Relaxed surfaces of Hf2Ta4Rh7Sb7 (P1)

Miller indices refer to the conventional cell with roughly a = 7.5 Å, b = 7.5 Å, c = 7.5 Å, alpha = 99.6°, beta = 99.6°, gamma = 99.6°. A slab's termination, or an adsorbate's site, needn't be the most stable one. Unless it was free, the lattice is the bulk crystal's, which may come from another functional.

A (100) slab (4 Hf, 14 Rh, 14 Sb and 8 Ta atoms), relaxed in r2SCAN with the first 16 atoms held:
40
Lattice="7.5636 0 0 1.262 7.4579 0 0 0 28.8176" pbc="T T F"
Sb 5.085 0.483 11.741
Rh 7.667 1.326 11.734
Ta 2.499 2.11 12.171
Sb 7.5 3.771 12.772
Rh 2.49 4.614 13.025
Hf 5.027 5.579 13.263
Sb 2.383 7.285 13.736
Rh 3.584 0.658 14.003
Sb 3.908 3.161 14.815
Rh 6.359 4.247 15.173
Ta 1.294 4.897 15.334
Sb 6.389 6.793 15.775
Rh 1.422 7.339 16.187
Ta 2.552 0.851 16.362
Sb 7.591 2.498 16.735
Rh 2.551 3.404 17.146
Sb 4.854 1.81 7.468
Rh 7.54 2.717 7.942
Ta 2.511 3.38 8.222
Sb 7.556 5.334 8.317
Rh 2.721 5.829 8.844
Ta 5.166 6.864 9.07
Sb 1.255 0.952 9.38
Rh 3.732 1.935 9.931
Ta 6.369 2.815 10.046
Sb 3.851 4.464 10.69
Rh 6.316 5.343 10.828
Hf 1.283 6.15 11.084
Ta 5.139 4.323 17.418
Sb 2.591 5.89 17.95
Rh 5.04 6.847 18.132
Hf 6.374 0.183 18.527
Sb 3.903 1.995 18.988
Rh 6.423 2.848 19.105
Ta 1.227 3.575 19.464
Sb 6.207 5.357 20.218
Rh 1.34 6.067 20.196
Hf 3.773 7.116 20.446
Sb 7.524 1.256 21.148
Rh 2.406 2.207 21.097

A (100) slab (8 Hf, 28 Rh, 28 Sb and 16 Ta atoms), relaxed in r2SCAN with the first 32 atoms held:
80
Lattice="7.5639 0 0 -2.5239 14.9151 0 0 0 29.6299" pbc="T T F"
Hf -0.003 1.258 11.953
Hf -1.265 8.715 11.953
Rh 2.597 1.597 12.547
Rh 1.335 9.055 12.547
Sb 1.335 4.002 12.553
Sb 0.073 11.459 12.553
Ta 2.507 6.824 12.984
Ta 1.246 14.281 12.984
Sb 4.98 2.17 13.585
Sb 3.718 9.627 13.585
Rh 4.974 7.25 13.838
Rh 3.712 14.708 13.838
Hf 6.35 4.909 14.075
Hf 5.088 12.367 14.075
Sb 1.289 0.344 14.549
Sb 0.027 7.802 14.549
Rh 1.257 5.511 14.815
Rh -0.005 12.969 14.815
Sb 3.779 5.609 15.627
Sb 2.517 13.067 15.627
Rh 5.259 3.374 15.985
Rh 3.997 10.831 15.985
Ta 6.316 1.019 16.146
Ta 5.054 8.476 16.146
Sb 0.21 3.769 16.587
Sb -1.052 11.227 16.587
Rh 1.182 1.301 16.999
Rh -0.08 8.758 16.999
Ta 1.275 6.561 17.175
Ta 0.013 14.019 17.175
Sb 3.74 1.868 17.548
Sb 2.478 9.325 17.548
Rh -1.063 11.611 7.894
Sb 1.538 11.917 8.216
Sb 2.591 4.446 8.274
Rh 3.929 1.987 8.749
Rh 2.675 9.405 8.744
Ta 3.763 6.983 9.025
Ta 2.496 14.54 9.036
Sb 6.508 2.435 9.129
Sb 5.242 9.713 9.176
Rh 6.217 7.203 9.675
Rh 4.915 14.795 9.687
Ta 0.076 4.994 9.877
Ta -1.207 12.568 9.953
Sb 2.424 0.434 10.195
Sb 1.159 7.85 10.204
Rh 2.545 5.576 10.743
Rh 1.306 13.043 10.716
Ta 3.849 3.14 10.862
Ta 2.584 10.589 10.854
Sb 5.054 5.889 11.514
Sb 3.797 13.356 11.506
Rh 5.052 11.043 11.64
Rh 6.329 3.605 11.655
Rh 3.78 6.986 17.942
Rh 2.518 14.452 17.938
Ta 5.133 4.594 18.229
Ta 3.856 12.052 18.222
Sb 6.244 7.367 18.76
Sb 4.978 14.818 18.752
Rh 0.046 5.108 18.946
Rh -1.233 12.573 18.928
Hf 1.25 2.674 19.341
Hf 0.001 10.16 19.334
Sb 2.643 5.409 19.809
Rh 3.928 3.063 19.881
Rh 2.617 10.572 19.908
Sb 1.366 12.968 19.888
Ta 4.953 0.817 20.282
Ta 3.725 8.347 20.267
Rh -0.147 1.128 20.997
Sb 6.348 3.695 21.033
Rh -1.356 8.64 20.996
Sb 5.057 11.184 21.024
Hf 0.104 6.419 21.248
Hf -1.124 13.836 21.2
Sb 2.623 1.49 21.824
Rh 2.59 6.955 21.895
Sb 1.226 9.204 21.962

A (310) slab (10 Hf, 35 Rh, 35 Sb and 20 Ta atoms), relaxed in r2SCAN with the first 20 atoms held:
100
Lattice="7.5636 0 0 2.541 24.9699 0 0 0 24.0502" pbc="T T F"
Rh 6.422 6.245 11.87
Sb 6.406 19.786 11.946
Sb 8.87 23.091 11.938
Ta 3.845 0.044 12.041
Rh 3.784 2.666 12.015
Sb 8.701 12.529 12.038
Rh 3.601 13.401 12.049
Sb 1.298 1.763 12.141
Hf 6.323 3.565 12.069
Sb 3.841 5.44 12.123
Ta 1.254 7.122 12.058
Sb 6.255 8.886 12.146
Rh 1.245 9.766 12.141
Hf 3.782 10.759 12.085
Sb 3.925 16.032 12.093
Rh 6.376 17.175 12.116
Ta 8.875 17.843 12.08
Ta 3.831 21.407 12.064
Rh 3.83 24.078 12.066
Rh 9.002 20.429 12.181
Sb 6.257 9.193 7.39
Sb 8.817 12.576 7.429
Sb 3.659 16.068 7.52
Sb 6.171 19.675 7.511
Sb 1.306 1.677 7.648
Sb 3.635 5.595 7.551
Sb 8.796 23.221 7.555
Rh 6.324 6.568 7.816
Rh 1.417 9.816 7.805
Ta 3.851 10.791 7.84
Ta 6.326 14.251 7.801
Rh 6.32 16.807 7.806
Hf 8.778 17.856 7.774
Rh 8.91 20.491 7.84
Ta 3.718 21.314 7.825
Hf 6.377 24.953 7.792
Rh 3.646 2.815 7.861
Ta 1.25 7.263 7.897
Rh 3.886 13.322 7.879
Rh 3.871 23.946 7.886
Sb 7.538 5.227 9.722
Rh 7.646 13.381 9.716
Sb 5.161 1.937 9.793
Ta 5.115 7.191 9.816
Rh 5.033 9.843 9.84
Hf 7.595 10.703 9.829
Ta 2.524 14.273 9.843
Hf 5.049 17.836 9.817
Ta 2.623 24.945 9.841
Rh 7.745 2.577 9.922
Ta 2.566 3.61 9.863
Rh 2.479 6.308 9.917
Sb 2.433 19.598 9.926
Rh 4.856 20.527 9.887
Sb 5.258 23.111 9.931
Rh 7.65 24.312 9.932
Sb 2.565 8.951 9.96
Sb 5.135 12.591 10.043
Sb 7.529 15.992 10.008
Rh 2.47 16.909 9.951
Sb 5.211 12.668 14.085
Sb 7.581 15.913 14.091
Rh 7.711 24.058 14.123
Sb 7.427 5.424 14.163
Rh 2.304 6.287 14.235
Sb 2.719 8.871 14.245
Rh 2.527 16.938 14.225
Rh 5.056 20.515 14.207
Ta 7.551 0.019 14.27
Rh 7.448 2.698 14.273
Rh 5.121 10.052 14.294
Ta 7.671 10.69 14.338
Ta 2.596 14.245 14.294
Ta 5.128 17.859 14.254
Sb 2.631 19.555 14.26
Hf 7.641 21.364 14.317
Sb 5.151 23.256 14.274
Sb 4.939 1.715 14.351
Hf 2.521 3.634 14.36
Rh 7.768 13.292 14.407
Rh 6.431 16.931 16.215
Rh 3.681 24.188 16.23
Ta 6.213 3.757 16.262
Rh 6.317 6.285 16.268
Ta 1.174 7.158 16.266
Rh 1.387 9.792 16.305
Ta 3.888 10.779 16.285
Rh 3.887 13.336 16.265
Ta 8.851 17.733 16.283
Rh 8.933 20.316 16.345
Hf 3.829 21.396 16.35
Rh 3.831 2.968 16.394
Hf 6.41 14.261 16.424
Sb 8.863 23.104 16.487
Sb 6.261 9.07 16.645
Sb 3.748 16.12 16.581
Sb 6.257 19.638 16.637
Sb 1.031 2.018 16.651
Sb 3.602 5.638 16.68
Sb 1.316 12.517 16.747

A (010) slab (4 Hf, 14 Rh, 14 Sb and 8 Ta atoms), relaxed in r2SCAN with the first 15 atoms held:
40
Lattice="7.5636 0 0 -1.245 7.4673 0 0 0 28.7843" pbc="T T F"
Sb 6.238 4.953 11.792
Rh 5.097 7.4 11.808
Ta 5.09 2.123 12.198
Sb 2.646 6.831 12.8
Rh 2.534 1.696 13.031
Ta 1.237 4.03 13.298
Sb 0.01 1.112 13.835
Rh 6.405 3.445 13.978
Sb 3.823 3.281 14.806
Rh 2.322 5.532 15.089
Ta 2.535 0.415 15.374
Sb -0.141 5.105 15.849
Rh 0.143 0.049 16.289
Hf 6.306 2.336 16.426
Sb 3.865 7.002 16.741
Sb 4.91 4.464 7.454
Rh 3.665 7.098 7.874
Ta 3.843 1.92 8.257
Sb 1.125 6.582 8.425
Rh 1.413 1.582 8.972
Hf -0.059 3.934 9.072
Sb 6.445 1.06 9.444
Rh 5.025 3.314 9.98
Hf 3.753 5.831 10.046
Sb 2.494 3.08 10.741
Rh 1.209 5.39 11.002
Ta 1.284 0.229 11.169
Rh 3.788 1.871 17.176
Hf 2.489 4.341 17.452
Sb 1.325 1.572 17.962
Rh -0.041 3.858 18.301
Ta 6.348 6.228 18.553
Sb 4.956 3.518 19.038
Rh 3.805 5.916 19.205
Ta 3.863 0.633 19.51
Rh 1.327 0.327 20.174
Sb 1.271 5.281 20.252
Ta -0.033 2.546 20.438
Rh 5.142 2.049 21.135
Sb 5.182 7.258 21.165

A (1-10) slab (4 Hf, 14 Rh, 14 Sb and 8 Ta atoms), relaxed in r2SCAN with the first 14 atoms held:
40
Lattice="7.5636 0 0 2.507 9.4338 0 0 0 26.5682" pbc="T T F"
Rh 6.091 4.389 11.645
Ta 5.006 6.726 11.615
Sb 7.634 2.179 11.739
Rh 2.667 2.205 12.423
Sb 6.312 9.34 12.465
Rh 6.291 0.363 13.254
Ta 5.059 2.681 13.285
Sb 2.443 7.309 13.283
Hf 1.266 0.651 14.108
Sb 6.415 5.339 14.099
Rh 4.997 7.644 14.096
Sb 2.534 3.432 14.798
Hf 7.534 8.07 14.994
Rh 8.866 5.748 15.167
Sb 1.19 2.848 7.625
Sb 5.057 0.76 8.45
Rh 3.73 3.079 8.519
Hf 2.322 5.389 8.489
Sb 3.782 8.042 8.946
Hf 6.329 3.48 9.18
Rh 7.575 1.01 9.34
Ta 2.507 1.309 9.949
Sb 7.526 6.094 10.025
Rh 6.252 8.476 10.059
Rh 2.583 6.54 10.786
Ta 8.842 8.775 10.797
Sb 3.625 4.101 10.896
Ta 3.728 5.991 15.738
Rh 5.077 3.667 15.775
Sb 6.408 1.26 15.896
Rh 1.433 1.774 16.472
Ta 7.671 3.897 16.612
Sb 4.835 8.777 16.782
Ta 6.303 6.243 17.08
Ta 3.852 1.922 17.163
Rh 7.404 8.964 17.276
Sb 8.985 6.768 17.764
Rh 4.028 6.616 18.044
Sb 4.756 4.093 18.65
Rh 7.314 4.838 18.763

A (001) slab (4 Hf, 14 Rh, 14 Sb and 8 Ta atoms), relaxed in r2SCAN with the first 16 atoms held:
40
Lattice="7.5639 0 0 1.2719 7.4627 0 0 0 28.9148" pbc="T T F"
Sb 5.067 0.422 11.843
Rh 7.589 1.238 11.778
Hf 2.496 2.082 12.222
Sb 7.511 3.754 12.81
Rh 2.54 4.727 13.003
Ta 5.01 5.551 13.325
Sb 2.344 7.309 13.837
Rh 3.587 0.514 14.105
Sb 3.866 3.105 14.81
Rh 6.249 4.236 15.165
Hf 1.285 4.886 15.381
Sb 6.378 6.744 15.891
Rh 1.372 7.393 16.338
Ta 2.53 0.823 16.445
Sb 7.557 2.522 16.79
Rh 2.61 3.328 17.19
Sb 4.925 1.597 7.495
Rh 7.443 2.668 8.001
Hf 2.556 3.374 8.169
Sb 7.588 5.278 8.485
Rh 2.683 5.901 8.999
Ta 5.163 6.863 9.153
Sb 1.269 0.997 9.472
Rh 3.819 1.882 9.958
Ta 6.343 2.776 10.116
Sb 3.872 4.444 10.718
Rh 6.347 5.344 10.962
Ta 1.288 6.171 11.169
Ta 5.106 4.264 17.459
Sb 2.576 5.842 17.977
Rh 5.04 6.815 18.234
Ta 6.335 0.197 18.565
Sb 3.883 1.923 19.08
Rh 6.367 2.753 19.163
Hf 1.246 3.532 19.589
Sb 6.229 5.344 20.235
Rh 1.349 6.193 20.194
Ta 3.765 7.022 20.442
Sb 7.501 1.211 21.215
Rh 2.474 1.852 21.244

A (1-32) slab (10 Hf, 35 Rh, 35 Sb and 20 Ta atoms), relaxed in r2SCAN with the first 20 atoms held:
100
Lattice="10.7036 0 0 -3.5783 17.644 0 0 0 24.0538" pbc="T T F"
Rh 9.713 2.371 11.87
Ta 7.141 2.502 11.944
Rh 2.751 7.502 11.911
Sb -1.877 12.489 11.92
Sb 5.298 15.239 11.899
Sb 1.838 17.555 11.903
Ta 0.027 -0.001 11.983
Rh 2.652 0.013 11.954
Ta 3.606 5.032 11.988
Rh 6.27 5.04 11.977
Hf 0.022 7.551 11.969
Sb 5.453 7.622 12.02
Rh -0.686 10.141 11.987
Sb 1.878 10.052 11.964
Ta 3.57 12.618 12.033
Rh 6.144 12.77 12.029
Hf -0.001 15.059 12.003
Sb 1.686 2.548 12.147
Sb 8.974 4.981 12.065
Rh 2.674 15.004 12.184
Sb 9.132 5.165 7.372
Sb 5.335 7.691 7.387
Sb 1.861 10.349 7.376
Sb -1.684 12.692 7.397
Sb 5.401 15.255 7.394
Sb 5.392 0.034 7.502
Sb 1.782 2.347 7.662
Rh 9.776 2.38 7.694
Hf 7.135 2.566 7.682
Hf 7.125 10.077 7.687
Rh 6.136 12.577 7.723
Ta 0.112 15.083 7.738
Ta -3.559 17.554 7.736
Rh 6.483 5.191 7.757
Ta -0.004 7.664 7.834
Rh 2.562 7.807 7.77
Rh -0.853 10.054 7.819
Ta 3.588 12.693 7.789
Rh 2.651 15.039 7.807
Rh -0.905 17.457 7.765
Hf -0.053 3.715 9.735
Sb 5.264 3.915 9.71
Sb 1.866 6.193 9.718
Rh 6.179 8.706 9.701
Ta 3.575 8.801 9.735
Hf 7.124 13.828 9.721
Sb 8.777 1.105 9.76
Ta 3.566 1.249 9.808
Rh 6.154 1.456 9.83
Ta 7.18 6.289 9.764
Rh -0.89 6.374 9.78
Ta 0.055 11.343 9.767
Rh 2.73 11.393 9.81
Rh -0.782 13.818 9.762
Rh 6.423 16.444 9.794
Rh 2.659 3.652 9.944
Sb 5.422 11.254 9.933
Sb 1.872 13.917 9.918
Sb -1.733 16.294 9.854
Sb 8.814 8.902 9.956
Sb 8.798 8.898 13.974
Sb 5.397 11.225 14.039
Rh 6.366 1.258 14.078
Sb 9.005 1.306 14.115
Sb 5.454 3.737 14.144
Sb 1.67 6.18 14.12
Rh 2.678 11.38 14.139
Rh -1.001 13.704 14.105
Hf 3.59 1.245 14.23
Rh 2.893 3.87 14.159
Ta 7.125 6.28 14.244
Rh -0.987 6.457 14.191
Ta 0.022 11.316 14.199
Ta 7.105 13.871 14.178
Sb -1.674 16.291 14.247
Ta 3.626 16.363 14.228
Rh 6.326 16.425 14.163
Hf 3.527 8.733 14.256
Sb 1.661 13.9 14.345
Rh 6.213 8.702 14.363
Ta 0.09 0.148 16.195
Rh 9.95 2.474 16.165
Ta 3.596 5.07 16.201
Rh 6.224 5.074 16.236
Ta -0.084 7.537 16.198
Rh -0.967 9.91 16.167
Rh 6.241 12.508 16.152
Rh 2.955 15.21 16.211
Rh 2.557 0.195 16.288
Hf 7.314 2.529 16.27
Rh 2.558 7.449 16.251
Ta 7.111 10.01 16.255
Sb -1.825 12.433 16.338
Hf 3.651 12.615 16.255
Sb 5.514 0.155 16.48
Sb 1.778 10.133 16.51
Sb 1.947 2.789 16.634
Sb 9.008 5.152 16.563
Sb 5.603 15.243 16.558
Sb 5.347 7.653 16.689

A (031) slab (10 Hf, 35 Rh, 35 Sb and 20 Ta atoms), relaxed in r2SCAN with the first 20 atoms held:
100
Lattice="7.5704 0 0 2.4607 24.9659 0 0 0 24.0742" pbc="T T F"
Sb 5.058 1.917 11.949
Sb 7.515 5.234 11.866
Rh 7.677 13.264 11.89
Hf 2.511 3.573 12.045
Rh 2.457 6.267 12.019
Hf 5.071 7.144 11.997
Ta 7.551 10.685 12.048
Ta 2.474 14.215 12.007
Rh 2.474 16.936 12.046
Ta 4.989 17.871 12.039
Rh 4.805 20.422 11.97
Sb 5.068 23.124 12.008
Rh 7.536 24.269 11.954
Ta 10.024 24.956 12.041
Sb 2.548 8.912 12.101
Rh 5.068 9.868 12.103
Sb 5.076 12.568 12.086
Sb 7.52 15.955 12.104
Sb 2.312 19.644 12.058
Rh 7.595 2.572 12.208
Sb 2.441 19.685 7.348
Sb 7.434 16.285 7.404
Sb 4.92 1.871 7.454
Sb 7.494 5.351 7.487
Sb 4.795 12.627 7.493
Sb 4.866 23.353 7.502
Sb 2.51 8.776 7.649
Rh 7.624 13.622 7.694
Hf 7.559 21.449 7.682
Ta 7.532 0.046 7.83
Rh 7.607 2.569 7.792
Ta 2.445 3.464 7.77
Rh 2.604 6.087 7.831
Ta 5.046 7.066 7.792
Rh 4.935 9.689 7.754
Rh 2.498 16.939 7.849
Hf 5.017 17.961 7.793
Rh 5.034 20.594 7.834
Rh 7.575 24.126 7.842
Ta 2.424 14.35 7.87
Sb 8.73 12.303 9.678
Hf 6.344 14.292 9.742
Rh 8.914 20.419 9.695
Ta 3.763 0.002 9.805
Rh 3.579 2.588 9.795
Rh 6.317 6.414 9.778
Ta 1.286 7.069 9.807
Sb 6.352 9.019 9.82
Hf 3.792 10.724 9.802
Ta 8.806 17.827 9.819
Ta 3.741 21.388 9.799
Sb 1.12 1.806 9.936
Sb 3.922 5.213 9.882
Rh 1.308 9.656 9.941
Rh 3.637 13.454 9.884
Sb 3.81 16.094 9.919
Rh 6.303 17.051 9.916
Rh 3.655 24.1 9.879
Sb 6.369 19.745 9.963
Sb 8.735 23.063 9.956
Sb 8.727 23.06 14.038
Sb 8.695 12.504 14.137
Rh 6.269 17.142 14.148
Sb 6.322 19.741 14.075
Sb 1.356 1.728 14.201
Rh 6.451 6.104 14.15
Ta 1.235 7.099 14.235
Rh 1.132 9.833 14.172
Rh 3.568 13.31 14.175
Sb 3.852 15.965 14.201
Rh 3.649 24.091 14.18
Hf 6.312 24.962 14.242
Rh 3.806 2.743 14.275
Ta 6.332 3.514 14.276
Sb 3.864 5.438 14.251
Sb 6.21 8.774 14.316
Ta 3.756 10.75 14.282
Ta 8.812 17.799 14.274
Hf 3.76 21.37 14.291
Rh 8.821 20.426 14.395
Rh 7.383 13.276 16.141
Rh 7.678 2.52 16.248
Rh 2.367 6.222 16.217
Ta 7.388 10.833 16.205
Rh 2.456 16.986 16.235
Ta 2.529 3.546 16.272
Rh 4.951 10.017 16.253
Hf 2.279 14.258 16.287
Hf 5.032 17.915 16.275
Rh 5.147 20.577 16.318
Ta 7.588 21.412 16.299
Rh 7.659 24.006 16.268
Ta 2.487 24.891 16.252
Sb 7.57 5.206 16.487
Sb 2.264 9.079 16.518
Sb 5.013 1.818 16.604
Sb 7.377 16.111 16.552
Sb 4.929 23.321 16.603
Sb 4.77 12.67 16.669
Sb 2.426 19.734 16.708

A (-321) slab (10 Hf, 35 Rh, 35 Sb and 20 Ta atoms), relaxed in r2SCAN with the first 20 atoms held:
100
Lattice="10.7036 0 0 3.5917 17.6443 0 0 0 24.0854" pbc="T T F"
Sb 1.727 1.252 11.87
Rh 6.146 6.431 11.89
Rh 2.696 3.782 12.01
Ta 10.736 3.787 12.022
Ta 3.572 6.358 12.024
Ta 7.141 8.785 12.008
Sb 5.453 11.318 12.029
Rh 2.89 11.382 11.962
Sb 8.989 13.756 12.049
Ta 3.6 13.869 12.012
Rh 6.225 13.851 11.986
Rh 9.9 16.298 12.027
Hf 7.171 16.373 12.014
Sb 12.601 16.452 11.978
Hf 7.132 1.252 12.078
Sb 5.401 3.829 12.104
Sb 8.83 6.196 12.079
Rh 9.713 8.656 12.085
Sb 12.389 8.985 12.07
Rh 9.807 1.381 12.216
Sb 8.957 13.867 7.337
Sb 1.819 0.977 7.375
Sb 9.197 6.101 7.395
Sb 5.537 3.627 7.485
Sb 5.46 11.236 7.519
Sb 12.524 16.33 7.5
Rh 6.557 6.409 7.692
Hf 10.666 11.394 7.664
Ta 7.241 1.264 7.845
Rh 9.793 1.314 7.834
Rh 2.675 3.483 7.794
Ta 10.79 3.612 7.842
Ta 7.229 8.809 7.811
Rh 9.705 8.881 7.809
Sb 12.415 8.907 7.751
Rh 2.692 11.381 7.844
Hf 3.507 13.866 7.754
Rh 6.258 13.923 7.831
Ta 7.167 16.378 7.801
Rh 9.788 16.465 7.778
Hf 7.191 5.081 9.73
Sb 5.261 7.52 9.672
Rh 9.697 12.751 9.678
Rh 2.845 0.001 9.784
Ta 3.587 2.517 9.804
Rh 6.272 2.468 9.847
Rh 9.949 4.903 9.841
Sb 1.959 5.108 9.755
Hf 10.678 7.516 9.839
Ta 3.614 10.092 9.82
Ta 7.116 12.668 9.779
Ta 10.699 15.133 9.771
Sb 5.397 0.006 9.903
Sb 8.972 2.436 9.949
Rh 6.315 10.042 9.851
Rh 13.297 14.957 9.891
Sb 5.236 15.259 9.865
Rh 2.666 7.673 9.995
Sb 9.011 10.194 9.997
Sb 12.347 12.533 9.951
Sb 12.446 12.572 14.036
Rh 2.569 0.133 14.112
Sb 5.383 7.477 14.14
Sb 9.014 10.182 14.082
Ta 3.573 2.501 14.224
Sb 8.798 2.734 14.245
Sb 1.86 5.067 14.184
Rh 10.009 5.084 14.175
Rh 2.69 7.548 14.16
Rh 6.344 9.963 14.203
Rh 13.461 15.077 14.184
Ta 10.78 15.153 14.244
Ta 10.671 0.049 14.253
Rh 6.158 2.317 14.263
Ta 10.716 7.594 14.25
Hf 3.606 10.085 14.269
Hf 7.128 12.606 14.311
Rh 9.854 12.696 14.338
Sb 5.467 15.209 14.282
Sb 8.815 17.494 14.299
Ta 7.145 1.202 16.243
Rh 9.695 1.286 16.235
Rh 2.765 3.809 16.235
Rh 6.336 6.358 16.187
Ta 7.186 8.711 16.221
Rh 9.786 8.913 16.233
Rh 2.618 11.426 16.247
Ta 10.711 11.37 16.227
Ta 3.613 13.774 16.178
Hf 10.724 3.857 16.339
Rh 6.083 13.647 16.331
Rh 10.109 16.317 16.259
Sb 1.694 1.343 16.363
Hf 3.733 6.295 16.364
Sb 5.509 3.665 16.597
Sb 9.047 6.289 16.596
Sb 1.85 8.743 16.568
Sb 9.029 13.727 16.647
Sb 12.741 16.229 16.608
Sb 5.428 11.061 16.651

A (21-3) slab (10 Hf, 35 Rh, 35 Sb and 20 Ta atoms), relaxed in r2SCAN with the first 20 atoms held:
100
Lattice="10.7036 0 0 -3.5335 17.668 0 0 0 24.0817" pbc="T T F"
Rh 9.704 2.469 11.864
Sb 5.264 15.262 11.925
Ta 7.13 2.549 11.994
Ta 3.584 5.038 12.032
Rh 6.209 5.005 12.035
Ta 0.035 7.57 12.036
Rh 2.699 7.557 12.035
Sb 5.403 7.662 12.042
Rh -0.681 10.059 11.978
Sb -1.825 12.479 11.973
Rh 6.255 12.843 12.034
Hf -3.528 17.651 12.048
Sb 1.903 17.659 11.961
Sb 8.973 5.013 12.148
Sb 1.883 10.084 12.067
Hf 3.58 12.659 12.077
Ta 0.015 15.108 12.067
Rh -0.799 17.625 12.119
Sb 1.683 2.515 12.162
Rh 2.588 15.11 12.218
Sb 5.546 7.784 7.365
Sb 1.828 10.324 7.433
Sb 5.454 15.234 7.43
Sb 5.42 0.178 7.49
Sb 9.13 5.123 7.481
Sb -1.615 12.778 7.466
Sb 1.667 2.375 7.733
Rh 6.463 5.023 7.715
Rh 9.702 2.414 7.828
Ta 7.133 2.582 7.813
Hf 0.051 7.689 7.832
Rh 2.764 7.822 7.833
Rh 6.329 12.6 7.834
Hf 3.615 12.758 7.761
Ta 0.144 15.161 7.801
Rh -0.888 17.493 7.783
Ta 7.163 17.57 7.779
Rh -0.936 10.14 7.881
Ta 7.163 10.136 7.851
Rh 2.615 15.202 7.87
Sb 5.18 3.932 9.736
Rh 6.188 8.821 9.727
Sb 8.805 1.053 9.836
Hf 3.563 1.273 9.843
Ta -0.071 3.757 9.826
Sb 1.894 6.275 9.789
Hf 7.165 6.264 9.783
Ta 3.595 8.862 9.805
Ta 0.061 11.358 9.819
Ta 7.193 13.86 9.814
Rh 6.457 16.358 9.791
Rh 6.235 1.52 9.858
Rh -0.803 6.326 9.922
Rh 2.69 11.365 9.855
Rh -0.797 13.89 9.879
Sb 1.874 13.948 9.947
Sb -1.695 16.362 9.929
Rh 2.529 3.736 9.987
Sb 8.844 8.853 9.983
Sb 5.417 11.35 9.974
Sb 8.773 8.927 14.038
Sb 5.451 11.284 14.027
Sb 8.977 1.3 14.116
Rh -0.987 13.826 14.091
Ta 3.602 1.267 14.247
Rh 6.318 1.306 14.176
Rh 2.856 3.789 14.186
Sb 5.4 3.771 14.224
Sb 1.732 6.184 14.181
Rh -0.884 6.536 14.194
Ta 7.116 13.926 14.218
Rh 6.275 16.397 14.237
Hf 7.13 6.294 14.313
Ta 3.55 8.789 14.292
Hf 0.027 11.32 14.272
Rh 2.775 11.347 14.282
Sb -1.673 16.361 14.34
Ta 3.633 16.374 14.286
Rh 6.131 8.787 14.386
Sb 1.675 13.911 14.37
Rh 9.767 2.594 16.149
Rh 2.822 0.25 16.245
Ta 7.3 2.551 16.229
Ta -0.046 7.601 16.237
Rh 2.595 7.597 16.237
Rh 6.146 12.515 16.2
Ta 3.659 12.631 16.249
Hf 0.057 0.188 16.295
Hf 3.595 5.062 16.346
Rh -0.985 9.937 16.276
Ta 7.076 10.047 16.287
Sb -1.896 12.496 16.338
Rh 2.981 15.14 16.261
Rh 6.309 4.955 16.356
Sb 5.626 0.17 16.56
Sb 1.829 2.727 16.624
Sb 9.074 5.237 16.636
Sb 1.831 10.217 16.626
Sb 5.38 7.646 16.703
Sb 5.606 15.219 16.651

A (01-1) slab (4 Hf, 14 Rh, 14 Sb and 8 Ta atoms), relaxed in r2SCAN with the first 17 atoms held:
40
Lattice="7.5704 0 0 2.5147 9.4343 0 0 0 25.8498" pbc="T T F"
Ta 2.507 1.334 10.825
Rh 6.242 8.444 10.848
Sb 7.618 6.045 10.929
Rh 2.649 6.49 11.499
Sb 3.61 4.029 11.691
Hf 8.857 8.796 11.652
Rh 6.103 4.405 12.377
Ta 5.015 6.742 12.423
Sb 7.573 2.149 12.572
Rh 2.539 2.157 13.277
Sb 6.333 9.368 13.328
Hf 5.026 2.687 14.143
Sb 2.491 7.31 14.071
Rh 6.339 0.294 14.213
Ta 1.251 0.654 14.949
Sb 6.366 5.392 14.893
Rh 5.015 7.736 14.957
Sb 5.113 4.649 7.525
Rh 3.816 6.903 7.653
Sb 1.291 2.773 8.396
Hf 6.308 7.378 8.445
Rh 7.598 5.098 8.524
Sb 5.049 0.619 9.037
Ta 2.58 5.381 9.186
Rh 3.815 3.045 9.276
Sb 3.721 8.221 9.88
Ta 6.263 3.371 9.992
Rh 7.562 1.142 10.088
Sb 2.439 3.528 15.575
Ta 7.539 8.093 15.825
Rh 8.822 5.85 15.875
Rh 4.93 3.792 16.65
Ta 3.726 6.107 16.641
Sb 6.391 1.4 16.713
Rh 1.413 1.783 17.231
Hf 7.571 4.177 17.428
Sb 4.875 8.667 17.553
Ta 3.756 1.987 17.933
Rh 7.454 9.086 18.021
Sb 8.947 6.733 18.359

A (-111) slab (6 Hf, 21 Rh, 21 Sb and 12 Ta atoms), relaxed in r2SCAN with the first 27 atoms held:
60
Lattice="9.7613 0 0 2.9431 9.3286 0 0 0 29.5907" pbc="T T F"
Sb 3.989 2.892 12.013
Rh 6.805 7.229 12.031
Ta 10.747 3.793 12.347
Rh 10.56 8.898 12.429
Sb 7.829 4.791 12.597
Rh 2.06 1.54 13.028
Hf 4.902 5.644 13.063
Sb 11.743 6.646 13.38
Ta 8.757 7.518 13.651
Rh 5.966 3.248 13.811
Sb 5.695 8.481 14.042
Rh 9.777 5.124 14.449
Sb 6.946 0.875 14.649
Hf 3.921 1.836 14.941
Sb 0.908 2.665 15.166
Rh 3.956 6.808 15.245
Ta 7.83 3.705 15.586
Rh 7.795 8.768 15.747
Sb 4.896 4.5 16.034
Ta 1.976 5.495 16.244
Sb 8.875 6.485 16.544
Rh 8.747 1.493 16.563
Ta 5.871 7.386 16.879
Rh 2.742 3.162 16.961
Sb 2.953 8.383 17.128
Rh 6.946 5.133 17.559
Hf 9.788 9.237 17.595
Rh 2.252 3.579 7.703
Sb 2.972 1.118 8.136
Hf 9.807 2.134 8.669
Sb 6.874 2.908 8.762
Ta 4.069 3.887 9.228
Sb 10.648 4.993 9.428
Rh 3.946 9.083 9.417
Rh 4.857 1.525 10.027
Sb 4.913 6.57 9.997
Hf 11.664 7.565 10.409
Sb 8.773 8.385 10.549
Rh 8.893 3.272 10.696
Ta 2.94 0.081 11.027
Rh 2.899 5.173 11.289
Sb 9.733 0.918 11.549
Ta 6.864 1.915 11.675
Sb 3.973 0.97 17.917
Ta 1.024 1.787 18.146
Rh 10.838 6.887 18.36
Sb 7.601 2.788 18.631
Rh 4.944 8.72 18.907
Sb 2.105 4.517 19.299
Hf 8.855 5.422 19.454
Rh 6.034 0.82 19.713
Sb 5.698 6.115 19.739
Ta 3.123 7.067 19.944
Ta 8.793 0.524 19.953
Rh 9.88 2.865 20.112
Ta 6.915 8.818 20.504
Sb 9.853 7.924 20.947
Sb 1.627 0.829 21.362
Rh 7.626 6.684 21.39
Rh 12.293 8.464 21.825
